Relaxed point defects in SiSeS (P21/c)

Each is one defect in a periodic cell, named by the atoms that it adds and removes. Nearby atoms may have rearranged, and its site needn't be the most stable one. Unless it was free, the lattice is the bulk crystal's, which may come from another functional.

One interstitial Ga atom (GaS16Se16Si16, charge +3), loosely relaxed in r2SCAN+rVV10:
49
Lattice="5.0347 -7.6851 5.6134 5.0347 7.6851 5.6134 -3.2261 0 11.9167" pbc="T T T"
Se 0.921 1.01 3.02
Si 4.425 -1.003 4.934
Si 4.393 6.662 5.001
S 3.759 0.92 5.63
Se 3.288 -2.824 5.664
Se 3.26 4.774 5.661
S -0.247 -0.919 5.992
Si 5.654 -6.675 6.373
Si -0.962 1.001 6.726
Si 3.606 -2.791 7.921
Si 3.623 4.88 7.883
S 2.815 -4.648 8.618
Se 2.475 -0.885 8.582
Se 6.134 0.9 8.577
S 2.908 2.845 8.558
S 5.629 4.701 8.619
S 5.591 -2.929 8.683
Se -0.676 0.961 8.992
Si 5.063 2.739 9.177
Si 4.831 -4.829 9.333
Si 2.772 -1.018 10.804
Ga 2.569 3.026 10.854
Si 2.826 6.76 10.855
S 8.671 0.86 11.259
Se 4.967 2.918 11.538
Se 5.144 -4.835 11.608
Se 1.605 -2.756 11.594
S 4.781 -0.881 11.573
Se 1.434 4.966 11.678
S 2.007 0.936 11.77
S -1.875 -0.903 12.02
Si 4.108 0.892 12.462
Si 1.976 -2.814 13.88
Si 1.949 4.807 14.021
Se 7.447 -1.061 14.237
S 1.228 -4.713 14.519
S 4.014 4.67 14.493
S 3.988 -2.982 14.572
Se 0.855 -0.972 14.59
S 1.271 2.889 14.626
Se 4.465 0.951 14.661
Si 3.221 -4.861 15.273
Si 3.305 2.818 15.317
S 7.071 0.869 17.23
Se 3.536 -4.83 17.541
S 3.238 -0.903 17.523
Se 3.662 2.874 17.558
Si 2.555 0.993 18.196
Se 5.883 -1.022 20.253

One interstitial Ga atom (GaS16Se16Si16, charge +2, atomic moments summing to 0.7 μB), loosely relaxed in r2SCAN+rVV10:
49
Lattice="5.0347 -7.6851 5.6134 5.0347 7.6851 5.6134 -3.2261 0 11.9167" pbc="T T T"
Se 0.979 0.976 2.932
Si 4.402 -1.018 4.997
S 3.654 0.873 5.621
Se 3.239 4.832 5.628
Se 3.33 -2.903 5.656
S -0.233 -0.93 5.96
Si 5.558 -6.704 6.293
Si 5.676 1.023 6.33
Si -0.945 0.965 6.645
Si 3.622 -2.863 7.922
Si 3.59 4.863 7.891
S 2.901 -4.755 8.616
S 5.633 -2.951 8.646
Se 2.459 -1.017 8.58
Se 5.996 0.993 8.586
S 2.868 2.968 8.574
S 5.607 4.737 8.589
Se -0.613 0.954 8.922
Si 4.905 -4.833 9.341
Si 4.882 2.85 9.278
Si 9.353 -1.015 10.496
Si 2.784 -1.026 10.831
Si 2.79 6.661 10.857
S 8.606 0.877 11.201
S 2.107 0.994 11.393
Se 5.239 -4.877 11.587
Se 1.607 -2.807 11.572
S 4.77 -0.855 11.581
Se 5.218 2.902 11.557
Se 1.626 4.81 11.56
S -1.912 -0.863 11.89
Si 4.119 1.069 12.248
Ga 0.343 1.181 13.241
Si 2.024 -2.882 13.809
Si 1.94 4.909 13.8
Se 7.505 -0.977 14.216
S 1.298 -4.761 14.513
S 4.023 -2.95 14.531
Se 4.206 0.922 14.521
S 3.94 4.691 14.526
Se 0.709 -1.169 14.634
S 1.146 3.049 14.688
Si 3.322 -4.872 15.181
Si 3.249 2.829 15.291
S 7.104 0.857 17.188
Se 3.521 -4.839 17.514
S 3.203 -0.851 17.519
Se 3.548 2.885 17.532
Se 5.85 -0.956 20.141

One interstitial Ga atom (GaS32Se32Si32, charge +1), relaxed in r2SCAN+rVV10:
97
Lattice="3.2261 7.6851 -11.9167 -3.2261 7.6851 11.9167 10.0694 0 11.2269" pbc="T T T"
Se 3.325 10.531 -5.951
S 3.011 6.789 -5.921
Si 2.253 8.662 -5.226
Se 5.722 6.726 -3.308
Se 2.592 8.688 -2.97
S 2.164 12.426 -2.969
S 2.174 4.683 -2.947
Si 1.424 2.768 -2.362
Si 1.448 10.53 -2.288
Si 6.1 6.735 -1.063
Se 5.048 4.859 -0.297
S 8.105 6.871 -0.342
S 5.333 8.594 -0.345
Se 1.783 2.672 -0.103
S 1.395 6.865 -0.087
Se 1.759 10.56 -0.016
S 1.296 14.422 0.06
Si 7.351 8.748 0.362
Si 0.557 0.937 0.718
Si 0.638 8.737 0.71
Ga 2.394 4.909 1.526
Si 5.212 12.546 1.932
Si 5.449 4.909 1.96
Se 10.767 6.688 2.328
S 4.617 3.058 2.638
Se 7.691 8.732 2.62
S 4.508 10.647 2.629
S 7.225 12.443 2.641
S 7.434 4.704 2.681
Se 4.397 6.83 2.68
Se 4.082 14.382 2.656
Se 0.966 1.083 2.966
Se 0.976 8.655 2.956
S 0.579 12.384 2.976
S 0.322 4.839 3.222
Si 6.523 10.547 3.338
Si 6.627 2.834 3.367
Si -0.281 2.819 3.725
Si -0.151 10.507 3.684
Si 11.071 6.651 4.591
Si 4.411 14.375 4.918
Si 4.51 6.704 4.97
Se 9.951 4.806 5.299
S 10.314 8.526 5.291
Se 9.878 12.53 5.293
S 3.697 0.911 5.587
Se 6.875 2.85 5.629
Se 3.344 4.863 5.599
S 3.739 8.583 5.621
Se 6.843 10.578 5.604
Se 3.289 12.533 5.639
S 6.423 14.494 5.631
S 6.502 6.831 5.709
S -0.288 6.8 5.907
Se 0.183 10.516 5.938
Si 5.705 1.02 6.311
Si 5.747 8.734 6.345
Si -0.979 8.689 6.617
Si 10.234 4.839 7.558
Si 10.217 12.54 7.556
Si 3.606 4.879 7.882
Si 3.61 12.557 7.9
S 9.474 2.949 8.226
S 9.505 10.638 8.235
Se 9.111 6.684 8.275
Se 9.08 14.372 8.278
Se 6 1.009 8.578
S 2.872 2.987 8.553
S 5.618 4.749 8.587
Se 2.475 6.714 8.597
Se 6.025 8.713 8.607
S 2.875 10.671 8.597
S 5.615 12.436 8.627
Se -0.661 8.628 8.873
Si 4.883 2.86 9.272
Si 4.886 10.545 9.314
Si 9.397 6.668 10.53
Si 9.362 14.316 10.54
Si 2.786 6.677 10.865
S 8.627 0.843 11.239
Se 8.353 4.785 11.259
S 8.689 8.546 11.25
Se 8.255 12.475 11.261
Se 5.192 2.921 11.535
Se 1.659 4.837 11.583
S 4.802 6.799 11.565
S 2.069 8.57 11.562
Se 5.205 10.536 11.578
Si 4.082 8.687 12.268
Si 8.443 4.868 13.54
Si 8.626 12.514 13.517
S 7.799 2.926 14.183
Se 7.348 6.714 14.222
S 7.903 10.624 14.216
Se 4.401 8.629 14.536
Si 7.748 6.693 16.486
S 7.063 8.597 17.173
